Relaxed structures: R-3m Sb(0001) on Im-3m Nb(110)

6 cells of Sb(0001) on 13 of Nb(110), with [2-1-10] along [1-1-5]; the film is strained by +4.7% and −2.2% in the plane and −1.8% along its normal. The learned potential PET-MAD placed the film on the substrate, for up to three pairs of terminations. DFT then relaxed up to 6 Å on each side of the interface, with the rest of the substrate held and the rest of the film rigid, and the same atoms of each slab alone.

The interface (Nb65Sb48), relaxed in r2SCAN+rVV10:
113
Lattice="-6.6568 -5.3795 0 8.5587 -8.0692 0 0 0 38.4" pbc="T T F"
Nb 0.949 -10.763 7.026
Nb 3.801 -10.763 7.026
Nb -2.855 -8.073 7.026
Nb -0.002 -8.073 7.026
Nb 2.85 -8.073 7.026
Nb 5.703 -8.073 7.026
Nb -3.806 -5.383 7.026
Nb -0.953 -5.383 7.026
Nb 1.899 -5.383 7.026
Nb 4.752 -5.383 7.026
Nb -1.904 -2.694 7.026
Nb 0.949 -2.694 7.026
Nb -0.003 -0.004 7.026
Nb 2.851 -12.105 9.252
Nb -0.953 -9.416 9.252
Nb 1.9 -9.416 9.252
Nb 4.753 -9.416 9.252
Nb -4.757 -6.726 9.252
Nb -1.904 -6.726 9.252
Nb 0.949 -6.726 9.252
Nb 3.802 -6.726 9.252
Nb 6.655 -6.726 9.252
Nb -2.855 -4.036 9.252
Nb -0.002 -4.036 9.252
Nb 2.851 -4.036 9.252
Nb -0.953 -1.346 9.252
Nb 0.951 -10.759 11.599
Nb 3.804 -10.759 11.599
Nb -2.853 -8.069 11.599
Nb 0 -8.069 11.599
Nb 2.853 -8.069 11.599
Nb 5.706 -8.069 11.599
Nb -3.804 -5.379 11.599
Nb -0.951 -5.379 11.599
Nb 1.902 -5.38 11.599
Nb 4.755 -5.38 11.599
Nb -1.902 -2.69 11.599
Nb 0.951 -2.69 11.599
Nb 0 0 11.599
Nb 2.854 -12.104 13.84
Nb 1.876 -9.407 13.818
Nb -0.989 -9.408 13.896
Nb 4.768 -9.394 13.87
Nb -4.765 -6.76 13.907
Nb -1.929 -6.752 13.862
Nb 0.941 -6.72 13.858
Nb 3.797 -6.7 13.886
Nb 6.627 -6.732 13.904
Nb -2.848 -4.043 13.882
Nb 0.01 -4.044 13.924
Nb 2.83 -4.044 13.935
Nb -0.939 -1.357 13.918
Nb 1.953 -13.33 16.125
Nb 3.759 -10.709 16.149
Nb 2.855 -8.078 16.118
Nb 0.902 -10.717 16.179
Nb 0.056 -8.029 16.185
Nb -1.027 -5.502 16.172
Nb -3.838 -5.366 16.222
Nb -1.943 -2.798 16.214
Nb -2.873 -8.131 16.293
Nb 5.675 -8.135 16.306
Nb 1.861 -5.448 16.307
Nb 4.743 -5.418 16.291
Nb 0.926 -2.714 16.304
Sb -0.781 -1.308 18.317
Sb 2.2 -9.636 18.506
Sb -0.927 -9.091 18.522
Sb 3.602 -7.028 18.579
Sb 6.677 -6.626 18.604
Sb -0.241 -4.515 18.62
Sb -3.932 -3.48 18.608
Sb -3.456 -6.591 18.714
Sb 2.687 -4.154 18.767
Sb -1.172 -6.762 20.485
Sb -5.348 -5.291 20.504
Sb -1.921 -2.668 20.562
Sb 5.157 -8.569 22.419
Sb -2.829 -5.022 22.36
Sb 1.842 -11.219 22.468
Sb -2.148 -9.361 22.456
Sb 1.207 -6.7 22.519
Sb 0.542 -2.232 22.477
Sb 4.315 -10.909 23.979
Sb 0.353 -9.116 23.979
Sb 7.644 -8.219 23.979
Sb -3.609 -7.322 23.979
Sb 3.681 -6.426 23.979
Sb -0.281 -4.633 23.979
Sb 2.749 -8.816 26.202
Sb -1.213 -7.023 26.202
Sb 6.077 -6.127 26.202
Sb -5.176 -5.23 26.202
Sb 2.115 -4.333 26.202
Sb -1.847 -2.54 26.202
Sb 1.901 -11.21 27.667
Sb -2.062 -9.417 27.667
Sb 5.229 -8.52 27.667
Sb 1.267 -6.727 27.667
Sb -2.696 -4.934 27.667
Sb 0.633 -2.244 27.667
Sb 4.414 -10.927 29.971
Sb 0.451 -9.134 29.971
Sb 7.742 -8.237 29.971
Sb -3.511 -7.341 29.971
Sb 3.78 -6.444 29.971
Sb -0.183 -4.651 29.971
Sb 2.93 -8.839 31.444
Sb -1.033 -7.046 31.444
Sb 6.258 -6.15 31.444
Sb -4.995 -5.253 31.444
Sb 2.296 -4.356 31.444
Sb -1.667 -2.563 31.444

The strained slab of R-3m Sb(0001) alone (Sb48), relaxed in r2SCAN+rVV10:
48
Lattice="-6.6568 -5.3795 0 8.5587 -8.0692 0 0 0 25.92" pbc="T T F"
Sb 3.994 -10.838 6.561
Sb 0.031 -9.044 6.563
Sb 7.322 -8.148 6.561
Sb -3.932 -7.25 6.561
Sb 3.36 -6.354 6.563
Sb -0.604 -4.561 6.561
Sb 2.513 -8.743 8.056
Sb -1.451 -6.949 8.055
Sb 5.841 -6.054 8.056
Sb -5.413 -5.157 8.056
Sb 1.877 -4.259 8.055
Sb -2.085 -2.467 8.056
Sb 1.686 -11.177 10.363
Sb -2.277 -9.383 10.362
Sb 5.014 -8.487 10.363
Sb 1.051 -6.694 10.362
Sb -2.911 -4.901 10.362
Sb 0.417 -2.211 10.363
Sb 4.183 -10.885 11.847
Sb 0.22 -9.092 11.847
Sb 7.511 -8.195 11.847
Sb -3.742 -7.299 11.847
Sb 3.549 -6.402 11.847
Sb -0.414 -4.609 11.847
Sb 2.616 -8.793 14.07
Sb -1.346 -7 14.07
Sb 5.945 -6.103 14.07
Sb -5.308 -5.206 14.07
Sb 1.982 -4.31 14.07
Sb -1.98 -2.517 14.07
Sb 1.768 -11.186 15.535
Sb -2.194 -9.393 15.535
Sb 5.096 -8.497 15.535
Sb 1.134 -6.703 15.535
Sb -2.828 -4.91 15.535
Sb 0.5 -2.22 15.535
Sb 4.281 -10.903 17.839
Sb 0.319 -9.11 17.839
Sb 7.609 -8.213 17.839
Sb -3.644 -7.317 17.839
Sb 3.647 -6.42 17.839
Sb -0.315 -4.627 17.839
Sb 2.797 -8.816 19.312
Sb -1.165 -7.022 19.312
Sb 6.125 -6.126 19.312
Sb -5.128 -5.229 19.312
Sb 2.163 -4.333 19.312
Sb -1.799 -2.54 19.312
